Relaxed structures from a DFT study of Zn on Ga's site at the Ga core of the 90° Shockley partial in GaP (F-43m)

They can include metastable forms and reference structures, such as a clean host or a free molecule. Learned potentials proposed many of the starting structures, and made any amorphous part.

The defect in the dipole's cell (Ga287P288Zn, net moment 1 μB), relaxed in r2SCAN:
576
Lattice="18.8726 -18.9398 0.0166 21.1277 18.9398 -0.0294 0 0 15.4207" pbc="T T T"
P 15.075 -13.014 0.015
Ga 17.306 -12.224 0.013
P 10.557 -9.866 0.022
P 17.275 -9.857 0.011
Ga 19.505 -9.073 0.007
P 19.54 -6.707 0.009
P 26.158 -6.715 -0.001
Ga 28.375 -5.957 0.015
Ga 8.266 -5.9 0.017
Ga 15.093 -5.903 0.004
Ga 21.768 -5.915 0.003
P 28.438 -3.593 0.003
P 34.833 -3.637 -0.006
P 8.184 -3.537 0.014
P 15.215 -3.538 -0.001
P 21.889 -3.55 -0.001
Ga 3.671 -2.761 0.011
Ga 17.487 -2.755 0.003
P 3.375 -0.398 0.032
P 17.814 -0.404 0.001
Ga 1.113 0.401 0.011
Ga 7.593 0.441 0.047
P 34.088 2.711 0.01
P 20.332 2.761 -0.002
P 13.83 2.899 0.017
Ga 16.022 3.622 0.014
Ga 22.577 3.561 -0.009
Ga 36.313 3.56 -0.005
P 22.683 5.921 -0.003
P 29.433 5.856 0.025
P 16.08 5.961 0.012
Ga 11.681 6.735 -0.004
Ga 18.286 6.732 0.003
Ga 24.925 6.698 -0.001
Ga 31.679 6.679 0.001
P 11.671 9.066 -0.007
P 18.298 9.084 0.005
P 24.955 9.065 -0.002
Ga 13.882 9.828 0.026
Ga 20.51 9.871 -0.003
Ga 27.192 9.854 0.007
P 20.469 12.23 -0.004
P 27.165 12.225 -0.007
Ga 16.05 12.958 -0.005
Ga 22.684 13.019 -0.01
P 22.581 15.379 -0.016
Ga 18.127 16.153 -0.015
Ga 29.425 3.464 0.069
P 13.851 12.17 0.061
Ga 30.663 -2.889 0.199
Ga 13.395 0.603 0.265
P 31.267 -0.598 0.716
Ga 11.195 0.603 1.391
P 33.318 -0.593 1.658
P 11.781 -3.447 1.814
P 27.684 -0.463 1.836
P 16.332 -16.172 1.942
Ga 18.549 -15.374 1.938
P 18.431 -13.014 1.937
P 25.042 -12.972 1.915
Ga 13.913 -12.259 1.943
Ga 20.647 -12.227 1.931
P 13.907 -9.869 1.938
P 20.611 -9.865 1.932
P 27.217 -9.848 1.92
Ga 16.151 -9.072 1.94
Ga 22.823 -9.068 1.931
Ga 29.439 -9.13 1.932
P 29.429 -6.8 1.932
P 16.189 -6.696 1.944
P 22.851 -6.71 1.929
P 9.451 -6.645 1.941
Ga 18.436 -5.915 1.937
Ga 25.068 -5.936 1.923
Ga 11.71 -5.836 1.887
P 25.158 -3.575 1.914
P 4.832 -3.536 1.948
P 18.56 -3.548 1.941
Ga 33.748 -2.914 1.935
Ga 27.374 -2.823 1.921
Ga 14.128 -2.702 1.915
Ga 20.81 -2.748 1.923
P 21.13 -0.395 1.906
Ga 23.4 0.404 1.851
Ga 37.766 0.408 1.902
P 4.08 2.761 1.921
P 10.568 2.845 1.865
P 17.05 2.765 1.938
P 23.695 2.756 1.907
Ga 32.841 3.423 1.933
Ga 25.981 3.514 1.91
Ga 6.239 3.624 1.899
Ga 19.264 3.563 1.932
Ga 12.731 3.691 1.92
P 32.794 5.831 1.921
P 19.363 5.923 1.931
P 26.055 5.89 1.919
P 12.772 6.012 1.936
Ga 14.989 6.731 1.94
Ga 21.585 6.717 1.927
Ga 8.364 6.759 1.89
P 14.988 9.07 1.95
P 21.615 9.08 1.927
P 28.334 9.058 1.934
Ga 17.191 9.857 1.935
Ga 23.842 9.869 1.925
P 17.147 12.209 1.935
P 23.813 12.235 1.922
Ga 19.346 13.007 1.923
Ga 26.043 13.037 1.924
P 19.235 15.365 1.915
Ga 21.429 16.169 1.905
P 21.131 18.532 1.889
Ga 9.44 -9.042 1.954
Ga 31.626 -6.051 2.032
Ga 7.062 -2.693 1.974
P 14.641 -0.384 1.994
Ga 4.466 0.407 1.97
Ga 16.838 0.402 1.961
P 30.487 2.648 2.049
Ga 28.312 6.665 1.957
P 31.583 -3.717 2.15
P 6.754 -0.331 2.078
Ga 29.844 0.354 2.326
P 11.343 -0.363 3.569
Ga 26.593 0.373 3.732
P 12.813 -6.641 3.846
P 28.32 -3.771 3.835
P 21.879 -3.556 3.85
Ga 24.106 -2.769 3.839
Ga 10.749 -2.658 3.784
P 3.297 -0.411 3.838
P 24.378 -0.412 3.815
P 36.598 -0.414 3.768
Ga 1.067 0.399 3.837
Ga 34.294 0.377 3.755
P 34.052 2.731 3.843
P 13.754 2.769 3.828
P 7.289 2.894 3.837
Ga 36.3 3.546 3.832
Ga 22.594 3.555 3.842
Ga 9.477 3.677 3.795
P 22.697 5.921 3.848
P 9.469 6.01 3.805
Ga 24.94 6.706 3.847
P 24.977 9.082 3.848
P 27.219 12.28 3.845
Ga 22.667 13.008 3.845
P 22.55 15.367 3.836
Ga 18.114 16.17 3.833
P 19.651 -16.178 3.867
Ga 21.853 -15.379 3.866
P 15.067 -13.027 3.867
P 21.744 -13.022 3.861
Ga 17.3 -12.233 3.863
Ga 23.943 -12.224 3.857
P 10.559 -9.877 3.874
P 17.274 -9.866 3.864
P 23.903 -9.874 3.857
Ga 19.503 -9.079 3.86
Ga 26.109 -9.105 3.851
Ga 12.792 -9.037 3.861
P 26.109 -6.769 3.853
P 19.539 -6.714 3.861
Ga 28.331 -6.088 3.857
Ga 15.077 -5.878 3.873
Ga 21.764 -5.917 3.855
Ga 8.336 -5.787 3.871
P 34.825 -3.608 3.888
P 15.175 -3.505 3.886
P 8.358 -3.369 3.869
Ga 3.63 -2.77 3.861
Ga 17.467 -2.74 3.871
P 17.822 -0.391 3.924
Ga 13.548 0.391 3.912
Ga 20.078 0.404 3.869
P 27.072 2.706 3.862
P 20.35 2.761 3.854
Ga 15.961 3.554 3.859
P 16.049 5.913 3.865
P 29.425 5.853 3.909
Ga 18.261 6.703 3.858
Ga 31.68 6.665 3.858
Ga 11.675 6.757 3.859
P 11.665 9.087 3.858
P 18.283 9.061 3.86
Ga 13.886 9.813 3.885
Ga 20.495 9.858 3.854
Ga 27.218 9.89 3.856
P 13.864 12.144 3.92
P 20.453 12.217 3.852
Ga 16.042 12.976 3.869
Ga 29.403 3.464 3.97
Ga 30.439 -2.923 4.074
Ga 7.741 0.589 4.067
P 29.86 -0.615 4.566
Ga 9.946 0.588 5.167
P 27.8 -0.618 5.489
Ga 27.33 -2.925 5.747
P 33.397 -0.448 5.731
Ga 37.707 0.395 5.72
P 10.529 2.829 5.691
Ga 8.365 6.745 5.743
P 21.099 18.535 5.723
P 16.3 -16.18 5.793
Ga 18.524 -15.384 5.793
P 18.417 -13.022 5.794
P 25.037 -12.979 5.794
Ga 13.945 -12.222 5.798
Ga 20.635 -12.235 5.791
P 20.601 -9.873 5.79
P 27.216 -9.856 5.778
P 13.923 -9.844 5.788
Ga 16.164 -9.064 5.792
Ga 22.813 -9.079 5.784
Ga 29.431 -9.113 5.801
Ga 9.44 -9.048 5.8
P 29.421 -6.782 5.806
P 9.449 -6.651 5.794
P 16.2 -6.696 5.79
P 22.835 -6.724 5.784
Ga 25.052 -5.965 5.783
Ga 18.444 -5.916 5.79
Ga 11.701 -5.828 5.789
P 4.798 -3.566 5.778
P 18.569 -3.553 5.79
P 25.118 -3.613 5.773
P 11.754 -3.433 5.792
Ga 20.817 -2.754 5.783
Ga 33.708 -2.807 5.804
Ga 7.012 -2.708 5.768
Ga 14.075 -2.683 5.835
P 6.474 -0.39 5.784
P 21.136 -0.401 5.794
Ga 4.287 0.395 5.792
Ga 16.683 0.407 5.848
Ga 23.372 0.411 5.766
P 4.066 2.763 5.778
P 17.026 2.759 5.79
P 23.679 2.762 5.778
Ga 19.254 3.549 5.779
Ga 25.949 3.54 5.769
Ga 32.92 3.528 5.81
Ga 6.237 3.616 5.782
Ga 12.729 3.587 5.757
P 12.756 5.939 5.769
P 19.357 5.913 5.783
P 26.045 5.907 5.781
P 32.842 5.9 5.784
Ga 14.966 6.705 5.793
Ga 21.582 6.704 5.776
Ga 28.3 6.686 5.816
P 14.977 9.051 5.81
P 21.61 9.067 5.778
P 28.329 9.07 5.79
Ga 17.182 9.844 5.787
Ga 23.837 9.853 5.775
P 17.143 12.196 5.79
P 23.8 12.218 5.769
Ga 19.337 13.01 5.776
Ga 26.026 13.015 5.766
P 19.222 15.371 5.767
Ga 21.416 16.172 5.759
Ga 31.627 -6.035 5.856
P 31.585 -3.704 5.927
P 30.677 2.704 5.899
P 14.388 -0.33 5.966
Ga 31.206 0.393 6.186
P 9.768 -0.376 7.365
Ga 10.388 -2.67 7.622
P 24.535 -0.412 7.626
Ga 26.851 0.375 7.566
Ga 9.482 3.647 7.613
P 19.643 -16.18 7.721
Ga 21.847 -15.383 7.721
P 15.072 -13.019 7.728
P 21.747 -13.021 7.717
Ga 17.302 -12.227 7.727
Ga 23.939 -12.193 7.71
P 10.558 -9.87 7.732
P 17.273 -9.859 7.723
P 23.912 -9.847 7.712
Ga 12.796 -9.053 7.72
Ga 19.503 -9.074 7.72
Ga 26.127 -9.085 7.708
P 12.831 -6.668 7.703
P 19.538 -6.709 7.721
P 26.138 -6.737 7.713
Ga 28.35 -5.984 7.727
Ga 8.26 -5.897 7.716
Ga 15.092 -5.902 7.722
Ga 21.766 -5.917 7.715
P 21.887 -3.552 7.712
P 28.391 -3.637 7.71
P 34.809 -3.614 7.723
P 8.171 -3.537 7.702
P 15.211 -3.538 7.724
Ga 3.641 -2.773 7.713
Ga 17.483 -2.756 7.722
Ga 24.119 -2.758 7.7
P 3.263 -0.419 7.725
P 17.804 -0.405 7.739
P 36.72 -0.416 7.682
Ga 34.481 0.343 7.675
Ga 1.03 0.393 7.706
Ga 7.559 0.394 7.679
Ga 20.046 0.403 7.708
P 27.114 2.724 7.668
P 34.077 2.707 7.722
P 7.333 2.776 7.681
P 20.33 2.758 7.712
P 13.815 2.885 7.71
Ga 16.008 3.612 7.715
Ga 22.576 3.556 7.704
Ga 36.298 3.553 7.709
P 22.682 5.917 7.708
P 29.433 5.854 7.739
P 9.462 5.981 7.663
P 16.072 5.953 7.72
Ga 11.673 6.725 7.689
Ga 18.279 6.726 7.71
Ga 24.925 6.693 7.71
Ga 31.682 6.672 7.717
P 11.667 9.059 7.7
P 18.292 9.077 7.714
P 24.954 9.06 7.707
Ga 13.875 9.83 7.736
Ga 27.191 9.85 7.717
Ga 20.502 9.866 7.705
P 20.457 12.224 7.702
P 27.161 12.219 7.7
Ga 16.034 12.979 7.712
Ga 22.67 13.01 7.696
P 22.556 15.369 7.686
Ga 18.107 16.161 7.698
Ga 29.426 3.461 7.786
P 13.842 12.173 7.774
Ga 30.589 -2.882 7.883
Ga 13.383 0.589 7.957
P 31.098 -0.637 8.29
Ga 11.128 0.639 8.959
P 11.741 -3.406 9.526
P 33.331 -0.509 9.523
P 10.569 2.866 9.52
P 18.43 -13.018 9.65
P 25.042 -12.982 9.622
Ga 20.645 -12.23 9.646
P 13.907 -9.871 9.649
P 20.61 -9.869 9.645
P 27.221 -9.866 9.632
Ga 22.821 -9.072 9.643
Ga 29.439 -9.13 9.639
P 29.43 -6.801 9.641
P 22.848 -6.715 9.641
P 9.444 -6.645 9.643
Ga 25.064 -5.942 9.637
Ga 11.695 -5.81 9.599
P 4.8 -3.565 9.648
P 25.152 -3.582 9.631
Ga 20.812 -2.751 9.638
Ga 27.366 -2.829 9.633
Ga 7.024 -2.737 9.648
Ga 14.097 -2.708 9.632
P 27.664 -0.47 9.573
P 6.646 -0.406 9.639
P 21.133 -0.397 9.623
Ga 4.391 0.383 9.621
Ga 23.404 0.4 9.565
Ga 37.768 0.4 9.621
P 4.088 2.752 9.622
P 17.031 2.761 9.647
P 23.696 2.753 9.62
Ga 25.983 3.511 9.622
Ga 6.257 3.613 9.596
Ga 19.252 3.556 9.642
Ga 12.731 3.7 9.605
P 32.796 5.821 9.637
P 19.355 5.916 9.639
P 26.055 5.887 9.631
P 12.769 6.018 9.637
Ga 8.37 6.736 9.595
Ga 14.986 6.734 9.645
Ga 21.578 6.71 9.636
P 21.607 9.072 9.635
P 28.333 9.054 9.645
Ga 17.188 9.86 9.642
Ga 23.833 9.858 9.633
P 17.143 12.21 9.641
P 23.798 12.221 9.627
Ga 19.342 13.008 9.631
Ga 26.025 13.015 9.628
P 19.231 15.364 9.621
Ga 21.423 16.166 9.615
P 21.128 18.529 9.616
P 16.326 -16.177 9.655
Ga 18.54 -15.379 9.653
Ga 13.911 -12.263 9.658
Ga 16.151 -9.073 9.653
Ga 9.439 -9.043 9.661
P 16.189 -6.698 9.658
Ga 31.621 -6.016 9.74
Ga 18.437 -5.917 9.65
P 18.562 -3.551 9.656
Ga 33.739 -2.813 9.66
P 14.57 -0.384 9.73
Ga 16.791 0.401 9.691
Ga 32.853 3.406 9.658
Ga 28.314 6.66 9.67
P 14.985 9.072 9.659
P 31.58 -3.682 9.835
P 30.498 2.63 9.756
Ga 29.846 0.33 9.995
P 11.097 -0.309 11.286
Ga 34.427 0.372 11.436
P 12.807 -6.635 11.549
P 28.328 -3.767 11.547
Ga 10.675 -2.658 11.504
P 24.376 -0.413 11.533
P 36.705 -0.41 11.541
Ga 26.585 0.377 11.454
P 13.725 2.785 11.536
P 7.33 2.894 11.539
Ga 9.512 3.639 11.463
Ga 36.307 3.551 11.549
P 9.479 5.981 11.52
P 22.555 15.366 11.545
P 19.661 -16.18 11.578
Ga 21.867 -15.388 11.571
P 15.077 -13.023 11.579
P 21.751 -13.029 11.571
Ga 17.306 -12.23 11.576
Ga 23.949 -12.226 11.563
P 10.557 -9.876 11.584
P 17.278 -9.865 11.575
P 23.908 -9.876 11.567
Ga 19.506 -9.078 11.572
Ga 26.116 -9.11 11.559
Ga 12.788 -9.034 11.567
P 26.114 -6.773 11.564
P 19.542 -6.715 11.572
Ga 28.334 -6.084 11.565
Ga 15.074 -5.879 11.583
Ga 21.766 -5.918 11.567
Ga 8.322 -5.808 11.574
P 21.883 -3.558 11.563
P 34.84 -3.603 11.579
P 15.167 -3.505 11.594
P 8.319 -3.399 11.562
Ga 3.636 -2.776 11.57
Ga 24.109 -2.771 11.554
Ga 17.461 -2.743 11.581
P 3.333 -0.412 11.563
P 17.805 -0.392 11.634
Ga 1.095 0.398 11.558
Ga 13.437 0.419 11.617
Ga 20.068 0.403 11.577
Zn 7.272 0.619 11.569
P 27.075 2.705 11.574
P 34.077 2.727 11.569
P 20.343 2.759 11.563
Ga 15.952 3.553 11.568
Ga 22.589 3.553 11.551
P 29.429 5.841 11.621
P 16.042 5.913 11.573
P 22.693 5.919 11.557
Ga 18.258 6.701 11.566
Ga 24.936 6.703 11.555
Ga 31.681 6.663 11.566
Ga 11.677 6.76 11.562
P 11.666 9.09 11.567
P 18.282 9.058 11.566
P 24.972 9.078 11.556
Ga 13.886 9.824 11.591
Ga 20.494 9.856 11.563
Ga 27.213 9.882 11.565
P 13.865 12.158 11.623
P 20.454 12.216 11.559
P 27.208 12.269 11.552
Ga 16.047 12.986 11.574
Ga 22.668 13.006 11.554
Ga 18.134 16.174 11.551
Ga 29.413 3.444 11.675
Ga 30.451 -2.916 11.772
P 29.888 -0.61 12.305
P 27.814 -0.606 13.203
Ga 10.446 0.632 13.283
P 33.468 -0.45 13.402
P 10.552 2.919 13.447
P 16.321 -16.176 13.51
Ga 18.541 -15.381 13.505
P 18.427 -13.019 13.505
P 25.047 -12.971 13.503
Ga 13.948 -12.219 13.504
Ga 20.645 -12.234 13.5
P 20.607 -9.871 13.5
P 27.225 -9.857 13.487
P 13.924 -9.843 13.493
Ga 16.165 -9.064 13.5
Ga 22.819 -9.076 13.492
Ga 29.438 -9.106 13.513
Ga 9.438 -9.047 13.51
P 29.432 -6.773 13.515
P 16.201 -6.697 13.497
P 22.843 -6.721 13.495
P 9.442 -6.65 13.504
Ga 25.06 -5.96 13.491
Ga 18.446 -5.917 13.498
Ga 11.696 -5.834 13.494
P 4.811 -3.562 13.492
P 18.571 -3.555 13.495
P 25.134 -3.607 13.487
P 11.743 -3.434 13.488
Ga 27.347 -2.91 13.457
Ga 20.817 -2.755 13.491
Ga 33.741 -2.814 13.495
Ga 7.036 -2.734 13.488
Ga 14.066 -2.679 13.538
P 6.649 -0.397 13.522
P 21.135 -0.402 13.497
Ga 4.399 0.39 13.494
Ga 16.657 0.411 13.547
Ga 23.366 0.414 13.473
Ga 37.798 0.405 13.452
P 4.1 2.758 13.482
P 17.018 2.761 13.5
P 23.678 2.765 13.486
Ga 25.948 3.544 13.475
Ga 32.938 3.535 13.512
Ga 6.267 3.626 13.481
Ga 12.785 3.637 13.489
Ga 19.25 3.55 13.488
P 19.355 5.914 13.492
P 26.043 5.91 13.49
P 32.845 5.905 13.496
P 12.764 5.973 13.485
Ga 8.377 6.74 13.455
Ga 14.98 6.72 13.505
Ga 21.581 6.706 13.485
Ga 28.3 6.684 13.522
P 14.983 9.062 13.517
P 21.61 9.07 13.488
P 28.328 9.068 13.5
Ga 17.19 9.845 13.494
Ga 23.838 9.856 13.485
P 17.154 12.194 13.491
P 23.804 12.221 13.48
Ga 19.349 13.009 13.488
Ga 26.031 13.016 13.476
P 19.244 15.367 13.479
Ga 21.439 16.172 13.477
P 21.174 18.537 13.467
Ga 31.639 -6.027 13.565
P 31.608 -3.688 13.633
P 30.698 2.693 13.619
P 14.339 -0.317 13.657
Ga 31.313 0.394 13.89
P 9.8 -0.415 15.242
P 24.53 -0.408 15.332
Ga 26.841 0.382 15.264
Ga 34.541 0.364 15.3
P 19.664 -16.177 15.432
Ga 21.867 -15.382 15.424
P 21.758 -13.018 15.425
Ga 23.947 -12.184 15.421
P 23.922 -9.836 15.421
Ga 12.798 -9.058 15.424
Ga 26.137 -9.068 15.413
P 12.835 -6.677 15.403
Ga 24.121 -2.755 15.406
Ga 10.422 -2.735 15.357
P 36.755 -0.419 15.384
Ga 20.05 0.407 15.405
P 27.112 2.729 15.375
P 7.343 2.804 15.407
Ga 9.493 3.669 15.406
P 9.468 5.997 15.388
